Relaxed surfaces of AlMn3Ta2 (R-3m)

Miller indices refer to the conventional cell with roughly a = 4.9 Å, c = 12.1 Å. A slab's termination, or an adsorbate's site, needn't be the most stable one. Unless it was free, the lattice is the bulk crystal's, which may come from another functional.

A (0001) slab (4 Al, 12 Mn and 8 Ta atoms, net moment 1.4 μB), relaxed in r2SCAN with the first 8 atoms held:
24
Lattice="4.8916 0 0 -2.3253 4.3036 0 0 0 29.7861" pbc="T T F"
Al 0 0 12.087
Ta 2.485 1.435 12.624
Mn 0.055 1.426 14.137
Mn -1.108 3.578 14.137
Mn 1.338 3.578 14.137
Ta 2.516 1.417 15.649
Al 0.109 2.852 16.187
Ta -2.297 4.287 16.724
Al 2.492 1.431 7.753
Ta -2.295 4.286 7.804
Ta 0.075 2.872 8.629
Mn 1.225 0.737 10.023
Mn 2.5 2.875 10.023
Mn 3.621 0.757 10.055
Ta 0.088 2.864 11.579
Mn -1.13 2.131 18.24
Mn 1.318 2.131 18.249
Mn 0.154 4.285 18.24
Ta -2.265 4.267 19.741
Al 2.542 1.401 20.283
Ta 0.134 2.837 20.818
Mn 3.79 0.657 22.33
Mn 1.302 0.672 22.377
Mn 2.593 2.839 22.377

A (10-11) slab (6 Al, 18 Mn and 12 Ta atoms), relaxed in r2SCAN with the first 12 atoms held:
36
Lattice="4.8916 0 0 0.0226 8.6983 0 0 0 25.5382" pbc="T T F"
Al 2.566 1.437 11.507
Mn 1.349 3.611 11.507
Mn 3.795 3.611 11.507
Al 0.132 5.786 11.507
Mn 1.36 7.96 11.507
Mn 3.806 7.96 11.507
Ta 0.16 1.409 13.039
Ta 2.617 5.758 13.039
Mn 0.186 4.329 13.535
Mn 2.643 8.679 13.535
Ta 2.648 2.901 14.031
Ta 0.213 7.25 14.031
Al 2.477 4.338 7.39
Al 0.042 8.687 7.39
Mn 3.631 2.111 7.525
Mn 1.146 2.173 7.497
Mn 1.196 6.46 7.525
Mn 3.603 6.522 7.497
Ta 0.034 4.32 8.994
Ta 2.491 8.67 8.994
Mn 2.521 2.901 9.474
Mn 0.086 7.251 9.474
Ta 0.088 1.444 10.012
Ta 2.546 5.794 10.012
Mn 1.445 0.686 15.556
Mn 3.919 0.681 15.569
Al 0.24 2.845 15.551
Mn 1.485 5.03 15.569
Mn 3.902 5.035 15.556
Al 2.697 7.194 15.551
Ta 2.72 2.874 17.003
Ta 0.285 7.223 17.003
Ta 2.74 0.026 17.814
Mn 0.264 1.447 17.819
Ta 0.305 4.375 17.814
Mn 2.721 5.796 17.819

A (11-20) slab (10 Al, 30 Mn and 20 Ta atoms), relaxed in r2SCAN:
60
Lattice="8.6106 0 0 -2.903 8.1996 0 0 0 27.124" pbc="T T F"
Mn -0.411 1.89 7.336
Mn 3.332 2.247 7.377
Al -1.392 4.109 8.534
Al 1.546 8.189 8.532
Mn 5.847 2.053 8.632
Mn 0.056 6.161 8.63
Ta 1.433 0.605 8.854
Ta 1.471 3.614 8.87
Ta 4.326 4.648 8.866
Ta 4.352 7.704 8.856
Mn 2.297 6.148 9.793
Mn -2.085 6.199 9.761
Mn -0.593 2.073 9.87
Mn 3.708 2.08 9.86
Ta 5.906 0.575 11.111
Mn 1.555 2.071 11.137
Ta 5.871 3.598 11.113
Ta 0.118 4.677 11.125
Mn 4.424 6.161 11.116
Ta 0.099 7.713 11.119
Al 0.123 0.018 11.172
Al 2.973 4.121 11.171
Mn -0.555 2.104 12.349
Mn 3.76 2.079 12.333
Mn -1.993 6.159 12.281
Mn 2.303 6.218 12.314
Ta 1.651 0.59 13.545
Ta 4.499 4.693 13.543
Mn 0.179 6.202 13.549
Al 4.511 0.051 13.561
Mn 5.94 2.1 13.573
Ta 1.621 3.609 13.578
Al -1.246 4.151 13.561
Ta 4.469 7.712 13.576
Mn -0.498 2.143 14.84
Mn 3.816 2.084 14.807
Mn -1.936 6.198 14.772
Mn 2.36 6.223 14.788
Al 0.289 0.084 15.949
Ta 6.021 0.589 16.002
Mn 1.696 2.141 16.006
Ta 6.001 3.626 15.997
Al 3.147 4.18 15.95
Ta 0.248 4.704 16.008
Mn 4.564 6.231 15.984
Ta 0.214 7.727 16.011
Mn 3.823 2.154 17.328
Mn -1.898 6.229 17.251
Mn 2.412 6.222 17.261
Mn -0.406 2.103 17.36
Ta 1.769 0.598 18.265
Ta 1.794 3.654 18.255
Ta 4.65 4.687 18.25
Ta 4.687 7.697 18.267
Mn 6.064 2.141 18.492
Mn 0.272 6.249 18.49
Al 4.575 0.113 18.59
Al -1.099 4.193 18.587
Mn 2.787 6.055 19.744
Mn -2.079 6.412 19.784

A (01-15) slab (10 Al, 30 Mn and 20 Ta atoms), relaxed in r2SCAN:
60
Lattice="4.8916 0 0 -0.4594 16.4933 0 0 0 25.5972" pbc="T T F"
Mn 4.437 14.314 7.315
Al 4.862 0.087 8.344
Mn 0.936 12.358 8.317
Al 2.206 8.013 8.389
Mn 3.418 12.359 8.447
Mn 3.493 4.227 8.498
Mn 1.153 4.296 8.492
Ta 2.407 1.541 8.563
Ta 4.615 9.617 8.59
Ta 1.986 15.046 8.825
Ta 4.659 6.75 9.052
Mn -0.002 2.316 9.497
Mn 2.196 10.423 9.489
Ta -0.37 14.303 10.368
Ta 2.275 6.035 10.524
Mn 1.205 0.395 10.627
Al 2.107 12.745 10.566
Mn 3.727 0.408 10.659
Al -0.123 4.492 10.714
Mn 1.089 8.6 10.704
Mn 3.452 8.598 10.659
Ta -0.288 11.227 10.888
Ta 2.369 3.006 10.971
Mn 2.061 15.026 11.68
Mn -0.168 6.767 11.795
Ta 2.201 10.538 12.486
Ta -0.035 2.301 12.557
Mn 0.9 13.144 12.731
Mn 3.345 13.146 12.726
Al 2.457 0.779 12.799
Al -0.218 9.026 12.799
Mn 1.109 4.904 12.872
Mn 3.555 4.907 12.867
Ta -0.401 15.75 13.041
Ta 2.254 7.513 13.112
Mn -0.268 11.284 13.804
Mn 2.394 3.025 13.918
Ta 2.086 15.045 14.627
Ta -0.149 6.824 14.71
Mn 1.187 1.149 14.939
Mn 1.002 9.453 14.94
Mn 3.365 9.45 14.894
Al -0.314 13.559 14.884
Mn 3.71 1.163 14.971
Al 2.348 5.306 15.032
Ta 2.18 12.016 15.074
Ta -0.067 3.748 15.23
Mn 2.259 7.628 16.11
Mn -0.434 15.735 16.1
Ta -0.205 11.301 16.546
Ta 2.468 3.005 16.773
Ta 2.507 0.017 17.035
Ta -0.16 8.434 17.008
Mn 0.962 13.824 17.1
Mn 3.302 13.755 17.105
Mn 1.037 5.692 17.151
Al 2.249 10.039 17.209
Al 0.052 1.471 17.254
Mn 3.519 5.693 17.282
Mn 0.018 3.737 18.283

A (01-12) slab (6 Al, 18 Mn and 12 Ta atoms), relaxed in r2SCAN with the first 12 atoms held:
36
Lattice="4.8916 0 0 -0.2184 9.988 0 0 0 24.6035" pbc="T T F"
Mn 1.229 1.268 10.983
Mn 3.674 1.268 10.983
Mn 1.119 6.262 10.983
Mn 3.565 6.262 10.983
Ta -0.028 3.797 11.878
Ta -0.137 8.791 11.878
Mn 2.512 0.039 12.749
Al 2.457 2.536 12.749
Mn 2.402 5.033 12.749
Al 2.348 7.53 12.749
Ta 0.051 1.276 13.621
Ta -0.059 6.27 13.621
Mn 4.829 1.485 6.862
Mn 4.72 6.479 6.862
Mn 2.596 3.68 7.394
Mn 2.487 8.674 7.394
Ta 2.426 1.219 8.573
Ta 2.317 6.213 8.573
Mn 0.006 2.49 9.105
Al 4.774 4.93 9.11
Mn -0.103 7.484 9.105
Al 4.664 9.924 9.11
Ta 2.375 3.742 10.164
Ta 2.266 8.736 10.164
Mn 1.149 3.796 14.474
Mn 3.658 3.839 14.531
Mn 1.04 8.79 14.474
Mn 3.549 8.833 14.531
Ta 2.56 1.303 15.342
Ta 2.451 6.297 15.342
Al 0.164 0.144 16.409
Mn 0.063 2.601 16.35
Al 0.054 5.138 16.409
Mn -0.046 7.595 16.35
Ta 2.545 3.773 16.729
Ta 2.436 8.767 16.729

A (11-23) slab (10 Al, 30 Mn and 20 Ta atoms), relaxed in r2SCAN with the first 22 atoms held:
60
Lattice="8.6106 0 0 -3.0399 9.5167 0 0 0 24.6509" pbc="T T F"
Mn 0.044 4.035 10.882
Mn -1.476 8.793 10.882
Ta 5.86 0.572 11.663
Ta 4.34 5.33 11.663
Al 2.991 1.035 11.935
Mn 2.231 3.414 11.935
Mn 6.536 3.414 11.935
Al 1.471 5.793 11.935
Mn 0.711 8.173 11.935
Mn 5.016 8.173 11.935
Ta 0.121 1.498 12.207
Ta -1.399 6.257 12.207
Mn 4.418 2.794 12.988
Mn 2.898 7.552 12.988
Ta 0.104 4.089 13.769
Ta -1.416 8.847 13.769
Mn 2.299 2.173 14.041
Mn 6.604 2.173 14.041
Al 5.844 4.552 14.041
Mn 0.779 6.932 14.041
Mn 5.084 6.932 14.041
Al 4.325 9.311 14.041
Mn 8.093 1.326 7.515
Mn 6.573 6.085 7.515
Al 2.803 3.497 7.586
Al 1.283 8.256 7.586
Mn 3.505 1.148 7.693
Ta 5.656 3.072 7.716
Mn 1.985 5.906 7.693
Ta 4.136 7.83 7.716
Ta -0.065 3.993 8.245
Ta -1.585 8.751 8.245
Mn 5.842 0.55 8.659
Mn 4.322 5.308 8.659
Ta 1.476 1.85 9.62
Ta -0.044 6.609 9.62
Mn 6.488 4.631 9.734
Mn 4.968 9.389 9.734
Mn 2.213 4.67 9.794
Mn 0.694 9.428 9.794
Al 7.231 2.213 9.863
Al 5.711 6.971 9.863
Ta 4.364 2.76 10.106
Ta 2.844 7.518 10.106
Ta 4.518 0.228 14.302
Ta 2.998 4.986 14.302
Mn 0.19 1.547 15.094
Mn -1.33 6.305 15.094
Ta 4.52 2.836 15.762
Ta 3 7.594 15.762
Mn 2.408 0.89 16.159
Mn 6.727 0.875 16.237
Ta 7.39 3.749 16.161
Mn 0.888 5.649 16.159
Mn 5.207 5.634 16.237
Ta 5.87 8.508 16.161
Al 1.598 3.285 16.304
Al 0.078 8.043 16.304
Mn 4.669 0.386 17.33
Mn 3.149 5.145 17.33

A (21-31) slab (14 Al, 42 Mn and 28 Ta atoms, net moment 0.2 μB), relaxed in r2SCAN with the first 30 atoms held:
84
Lattice="9.9904 0 0 2.6651 10.8338 0 0 0 26.0634" pbc="T T F"
Ta 3.971 9.255 11.245
Ta 8.966 9.255 11.245
Mn 1.401 2.988 11.437
Mn 6.397 2.988 11.437
Ta 6.493 7.555 11.629
Ta 11.488 7.555 11.629
Al 2.696 4.963 12.234
Mn 5.194 4.963 12.234
Al 7.691 4.963 12.234
Mn 10.189 4.963 12.234
Mn 6.526 10.379 12.234
Mn 11.521 10.379 12.234
Ta 3.895 2.37 12.84
Ta 8.89 2.37 12.84
Mn 3.991 6.937 13.032
Mn 8.986 6.937 13.032
Ta 1.422 0.67 13.224
Ta 6.417 0.67 13.224
Mn 1.455 3.495 13.829
Mn 6.45 3.495 13.829
Mn 2.788 8.912 13.829
Al 5.285 8.912 13.829
Mn 7.783 8.912 13.829
Al 10.28 8.912 13.829
Ta 6.484 6.319 14.434
Ta 11.479 6.319 14.434
Mn 3.915 0.052 14.626
Mn 8.91 0.052 14.626
Ta 4.011 4.619 14.818
Ta 9.006 4.619 14.818
Mn 6.498 9.671 7.308
Al 2.55 3.742 7.406
Al 7.547 3.735 7.395
Mn 5.028 3.816 7.495
Mn 10.025 3.81 7.487
Ta 3.823 1.412 8.242
Mn 3.788 5.821 8.22
Mn 8.777 5.823 8.227
Ta 8.789 1.4 8.269
Ta 8.958 10.588 8.627
Ta 3.985 10.669 8.62
Al 5.212 7.883 8.94
Al 10.193 7.905 8.911
Mn 1.322 2.369 9.008
Mn 6.329 2.36 8.993
Mn 2.683 7.971 9.084
Mn 7.699 7.954 9.102
Ta 1.386 5.289 9.666
Ta 6.381 5.274 9.678
Mn 11.46 9.913 9.732
Mn 6.476 9.884 9.823
Ta 3.889 3.565 10.101
Ta 8.88 3.562 10.093
Mn 3.965 6.405 10.582
Mn 8.968 6.408 10.597
Mn 2.571 1.007 10.672
Al 5.076 1.028 10.703
Mn 7.568 1.017 10.672
Al 10.067 1.029 10.713
Al 5.202 2.013 15.373
Al 10.205 2.01 15.361
Mn 2.719 2.019 15.48
Mn 7.721 2.026 15.465
Mn 4.021 7.488 15.476
Mn 9.016 7.496 15.493
Ta 4.117 10.309 15.916
Ta 9.105 10.297 15.91
Mn 6.465 4.052 16.224
Ta 11.613 8.535 16.244
Ta 6.61 8.553 16.238
Mn 1.478 4.028 16.309
Mn 5.284 6.027 17.052
Mn 10.295 6.006 17.068
Mn 3.986 0.416 17.196
Mn 9.005 0.4 17.192
Al 2.811 6.016 17.162
Al 7.785 6.049 17.157
Ta 8.959 3.243 17.417
Ta 4.033 3.308 17.443
Ta 1.551 1.691 17.689
Ta 6.501 1.707 17.731
Mn 4.165 8.389 17.848
Mn 9.174 8.434 17.869
Mn 6.491 4.208 18.752

A (10-14) slab (10 Al, 30 Mn and 20 Ta atoms, net moment 0.6 μB), relaxed in r2SCAN with the first 16 atoms held:
60
Lattice="4.8916 0 0 0.2635 14.1324 0 0 0 27.3843" pbc="T T F"
Mn 2.73 3.422 12.444
Al 0.35 6.955 12.444
Mn 2.862 10.488 12.444
Al 0.482 14.021 12.444
Ta 2.704 0.746 13.714
Ta 0.3 2.537 13.67
Mn 1.567 5.174 13.692
Mn 4.013 5.174 13.692
Ta 2.835 7.812 13.714
Ta 0.431 9.603 13.67
Mn 1.699 12.24 13.692
Mn 4.145 12.24 13.692
Al 2.785 3.394 14.941
Mn 0.405 6.927 14.941
Al 2.917 10.46 14.941
Mn 0.537 13.993 14.941
Mn 2.811 10.149 7.304
Al 0.302 7.4 7.425
Mn 1.433 5.258 8.634
Mn 3.888 5.283 8.6
Mn 1.582 12.305 8.591
Mn 4.042 12.303 8.592
Ta 2.771 7.873 8.89
Ta 0.334 9.658 8.856
Ta 2.662 0.817 8.969
Ta 0.252 2.455 8.951
Al 2.715 3.444 9.879
Mn 0.34 6.978 9.929
Al 2.814 10.534 9.938
Mn 0.467 14.072 9.862
Mn 1.431 1.698 11.223
Ta 0.273 4.288 11.208
Ta 2.775 6.083 11.197
Mn 1.585 8.739 11.216
Mn 4.022 8.741 11.225
Ta 0.399 11.373 11.216
Ta 2.908 13.175 11.184
Mn 3.866 1.683 11.262
Mn 4.139 8.66 16.15
Mn 1.551 1.613 16.168
Mn 4.011 1.61 16.162
Ta 0.366 4.253 16.201
Ta 2.863 6.047 16.171
Mn 1.695 8.668 16.168
Ta 0.495 11.316 16.192
Ta 3.003 13.127 16.168
Mn 2.811 3.376 17.439
Al 0.456 6.87 17.437
Mn 2.949 10.406 17.523
Al 0.588 13.985 17.496
Ta 2.782 0.744 18.523
Ta 0.35 2.465 18.512
Ta 2.94 7.809 18.532
Ta 0.468 9.527 18.473
Mn 1.876 12.144 18.734
Mn 1.652 5.1 18.791
Mn 4.086 5.111 18.786
Mn 4.304 12.163 18.756
Al 2.817 3.029 19.948
Mn 0.486 7.232 20.018

A (10-17) slab (14 Al, 42 Mn and 28 Ta atoms), relaxed in r2SCAN:
84
Lattice="4.8916 0 0 0.5045 21.7246 0 0 0 26.2699" pbc="T T F"
Mn 3.015 18.923 7.417
Ta 2.543 2.285 8.084
Mn 1.499 10.465 8.123
Ta 0.343 13.121 8.057
Mn 4.254 21.304 8.127
Al 2.729 5.236 8.157
Mn 3.93 10.5 8.235
Al 0.501 16.15 8.158
Mn 1.792 21.317 8.171
Mn 2.815 12.512 8.948
Mn 0.145 1.625 8.969
Ta 2.791 7.858 9.032
Ta 0.568 18.774 9.024
Ta 0.324 6.205 9.449
Ta 2.994 17.067 9.476
Mn 1.476 3.687 9.839
Al 0.359 8.995 9.822
Mn 4.159 14.55 9.816
Mn 3.951 3.697 9.873
Mn 1.728 14.563 9.875
Al 3.049 19.916 9.88
Ta 2.661 1.034 10.49
Ta 0.459 11.889 10.486
Mn 2.758 5.616 10.703
Mn 0.552 16.48 10.698
Ta 2.837 10.136 10.928
Ta 0.64 21.03 10.937
Al 0.25 2.184 11.473
Mn 1.551 7.619 11.536
Mn 4.003 7.621 11.526
Al 2.944 13.033 11.452
Mn 1.807 18.492 11.534
Mn 4.256 18.489 11.539
Ta 0.327 5.044 12.11
Ta 3.024 15.902 12.12
Mn 0.392 9.603 12.317
Mn 3.094 20.468 12.344
Ta 2.724 3.314 12.54
Ta 0.528 14.166 12.529
Mn 1.44 0.745 13.141
Mn 3.885 0.743 13.14
Al 2.785 6.172 13.135
Mn 1.684 11.601 13.129
Mn 4.13 11.599 13.129
Al 0.591 17.034 13.135
Ta 2.845 9.03 13.729
Ta 0.655 19.903 13.741
Mn 2.98 13.601 13.925
Mn 0.286 2.741 13.952
Ta 3.05 18.167 14.149
Ta 0.351 7.3 14.16
Mn 1.567 4.723 14.744
Mn 4.019 4.725 14.734
Mn 1.818 15.58 14.73
Mn 4.267 15.577 14.735
Al 0.428 10.16 14.796
Al 3.13 21.036 14.817
Ta 2.732 2.208 15.341
Ta 0.543 13.039 15.332
Mn 2.812 6.728 15.567
Mn 0.63 17.589 15.571
Ta 0.219 0.456 15.783
Ta 2.909 11.31 15.779
Al 0.318 3.349 16.447
Mn 1.618 8.647 16.397
Mn 4.094 8.657 16.431
Al 3.025 14.153 16.39
Mn 4.346 19.506 16.395
Mn 1.915 19.519 16.453
Ta 0.354 6.14 16.821
Ta 3.08 17.002 16.793
Ta 2.779 4.487 17.238
Ta 0.614 15.295 17.245
Mn 0.533 10.719 17.301
Mn 3.259 21.557 17.321
Mn 1.64 1.844 18.034
Mn 4.071 1.879 18.147
Al 2.841 7.108 18.112
Mn 1.82 12.765 18.142
Mn 4.282 12.752 18.098
Al 0.681 17.919 18.112
Ta 3.026 10.059 18.185
Ta 0.839 20.948 18.212
Mn 3.058 15.146 18.853

A (02-21) slab (12 Al, 36 Mn and 24 Ta atoms), relaxed in r2SCAN:
72
Lattice="4.8916 0 0 -0.1959 16.636 0 0 0 27.6266" pbc="T T F"
Al -0.129 16.529 7.388
Mn 1.173 1.882 8.445
Mn 3.688 1.885 8.438
Mn 2.4 6.336 8.399
Mn 3.491 9.98 8.44
Mn 4.715 14.334 8.404
Ta 4.825 4.75 8.535
Mn 1.149 10.041 8.484
Ta 2.247 12.948 8.503
Ta 2.262 15.862 8.806
Ta -0.05 7.487 9.023
Al 2.439 3.851 9.527
Al -0.141 12.04 9.538
Ta 0.092 0.034 10.363
Ta 2.43 8.335 10.491
Mn 2.533 1.546 10.582
Mn 3.714 5.697 10.627
Mn -0.011 9.811 10.625
Mn 1.175 13.978 10.557
Mn 3.656 14.033 10.617
Mn 1.327 5.725 10.717
Ta 0.077 3.064 10.877
Ta 2.395 11.349 10.9
Al 2.365 15.904 11.645
Al 0.016 7.57 11.781
Ta 2.55 3.855 12.487
Ta -0.009 12.158 12.466
Mn 1.353 1.184 12.723
Mn 3.795 1.175 12.734
Mn 2.42 13.647 12.707
Mn 0.064 5.32 12.762
Mn 1.24 9.491 12.795
Mn 3.695 9.494 12.788
Ta -0.032 15.145 12.979
Ta 2.51 6.817 13.078
Al 0.132 3.073 13.814
Al 2.48 11.391 13.814
Ta 0.1 7.636 14.649
Ta 2.45 15.964 14.55
Mn 1.265 13.288 14.84
Mn 3.72 13.291 14.833
Mn 0.2 0.825 14.866
Mn 1.361 4.97 14.894
Mn 3.803 4.962 14.905
Mn 2.54 9.135 14.922
Ta 2.606 2.291 15.141
Ta 0.077 10.624 15.162
Al 0.053 15.211 15.847
Al 2.595 6.878 15.984
Ta 2.565 11.433 16.728
Ta 0.187 3.081 16.751
Mn 3.829 0.42 16.911
Mn 1.442 0.448 17.001
Mn 2.623 4.6 17.046
Mn 1.304 8.749 17.011
Mn 0.08 12.971 17.003
Mn 3.785 8.804 17.072
Ta 2.53 14.446 17.138
Ta 0.172 6.112 17.265
Al 2.717 2.294 18.101
Al 0.21 10.742 18.09
Ta 0.119 15.295 18.605
Ta 2.698 6.92 18.822
Ta 0.331 1.395 19.093
Ta 2.713 9.834 19.125
Mn 3.811 12.741 19.145
Mn 1.468 4.261 19.19
Mn 3.982 4.264 19.183
Mn 0.245 8.448 19.224
Mn 1.469 12.802 19.189
Mn 2.56 16.446 19.229
Al 0.198 6.252 20.24

A (11-26) slab (14 Al, 42 Mn and 28 Ta atoms), relaxed in r2SCAN with the first 32 atoms held:
84
Lattice="8.6106 0 0 -3.1768 12.717 0 0 0 25.9344" pbc="T T F"
Ta -0.016 2.968 11.013
Ta 2.701 9.326 11.013
Mn 2.094 4.866 11.391
Mn 6.399 4.866 11.391
Mn 0.505 11.224 11.391
Mn 4.811 11.224 11.391
Ta 1.487 0.405 11.769
Ta 4.203 6.763 11.769
Al 7.228 0.752 12.179
Mn 4.281 3.931 12.179
Al 1.334 7.111 12.179
Mn -1.613 10.29 12.179
Ta 4.358 1.099 12.589
Ta -1.536 7.458 12.589
Mn 2.162 2.997 12.967
Mn 6.468 2.997 12.967
Mn 0.574 9.355 12.967
Mn 4.879 9.355 12.967
Ta -0.033 4.895 13.345
Ta 2.684 11.253 13.345
Mn 0.044 2.062 13.755
Al 5.708 5.242 13.755
Mn 2.761 8.421 13.755
Al -0.186 11.6 13.755
Ta 2.838 5.589 14.165
Ta 5.555 11.947 14.165
Mn 2.231 1.128 14.544
Mn 6.536 1.128 14.544
Mn 0.642 7.487 14.544
Mn 4.948 7.487 14.544
Ta 4.34 3.026 14.922
Ta -1.553 9.384 14.922
Al 2.664 6.022 7.448
Al 5.381 12.381 7.448
Mn 7.814 2.184 8.076
Mn 3.86 2.572 8.091
Mn 1.92 8.542 8.076
Mn -2.034 8.93 8.091
Ta 5.808 0.245 8.218
Ta -0.086 6.603 8.218
Mn 1.517 1.329 8.783
Ta 1.266 4.142 8.797
Mn 4.234 7.688 8.783
Ta 3.983 10.5 8.797
Al 6.978 4.421 8.892
Al 1.085 10.78 8.892
Ta 4.187 4.907 9.626
Ta -1.707 11.266 9.626
Mn 3.663 0.375 9.742
Mn 6.38 6.733 9.742
Mn 7.987 0.42 9.801
Mn 2.093 6.778 9.801
Ta 5.733 2.273 10.262
Ta -0.161 8.632 10.262
Al 2.846 2.59 10.569
Mn -0.103 5.766 10.606
Al 5.563 8.948 10.569
Mn 2.614 12.124 10.606
Mn 4.439 0.215 15.307
Al 1.467 3.398 15.314
Mn -1.454 6.573 15.307
Al 4.184 9.757 15.314
Ta 7.226 3.702 15.689
Ta 1.332 10.06 15.689
Mn 0.688 5.609 16.189
Mn 4.991 5.607 16.203
Mn -0.903 11.965 16.203
Mn 3.404 11.968 16.189
Ta 0.115 1.156 16.385
Ta 2.832 7.515 16.385
Mn 2.912 4.731 16.905
Mn 5.629 11.089 16.905
Al 5.85 1.518 17.017
Al -0.044 7.877 17.017
Ta 2.98 1.804 17.079
Ta 5.697 8.162 17.079
Ta 7.209 5.53 17.741
Ta 1.316 11.889 17.741
Mn 0.84 3.574 17.76
Mn 3.557 9.932 17.76
Mn 5.065 3.775 17.882
Mn -0.829 10.134 17.882
Mn 7.385 2.835 18.695
Mn 1.491 9.193 18.695

A (20-25) slab (8 Al, 24 Mn and 16 Ta atoms, net moment 1.8 μB), relaxed in r2SCAN with the first 18 atoms held:
48
Lattice="4.8916 0 0 -2.3028 10.9166 0 0 0 28.0132" pbc="T T F"
Mn 1.458 3.664 11.674
Mn 3.904 3.664 11.674
Mn 2.753 9.122 11.674
Ta 2.726 6.226 12.299
Al 2.676 1.645 12.482
Ta 0.322 7.98 12.666
Mn 0.296 5.084 13.29
Mn -0.856 10.543 13.29
Mn 1.59 10.543 13.29
Ta 0.269 2.189 13.915
Al 2.807 8.524 14.098
Ta 2.757 3.942 14.282
Mn 2.73 1.047 14.906
Mn -0.867 6.505 14.906
Mn 1.579 6.505 14.906
Ta 0.401 9.068 15.531
Al 0.35 4.486 15.715
Ta -2.003 10.821 15.898
Ta 2.675 7.393 7.775
Ta 0.286 8.981 8.093
Mn 1.297 0.848 8.346
Mn 0.249 6.134 8.291
Mn 3.73 0.854 8.403
Ta 0.219 3.39 9.231
Al 2.726 9.722 9.224
Ta 2.672 5.146 9.542
Mn 2.636 2.301 9.955
Mn -0.994 7.676 10.112
Mn 1.437 7.716 10.088
Ta 0.284 10.253 10.68
Al 0.258 5.686 10.859
Ta 0.204 1.107 11.057
Mn 1.58 2.464 16.478
Mn 4.018 2.459 16.48
Mn 2.838 7.924 16.568
Ta 2.807 5.037 17.109
Al 2.785 0.444 17.321
Ta 0.423 6.764 17.536
Mn 0.376 3.856 18.141
Mn -0.735 9.355 18.182
Mn 1.699 9.381 18.219
Ta 0.375 1.042 18.567
Ta 2.83 2.753 18.957
Al 2.877 7.264 19.02
Mn -0.745 5.175 19.755
Mn 1.715 5.173 19.835
Mn 2.791 0.198 19.966
Al 0.402 2.881 20.504
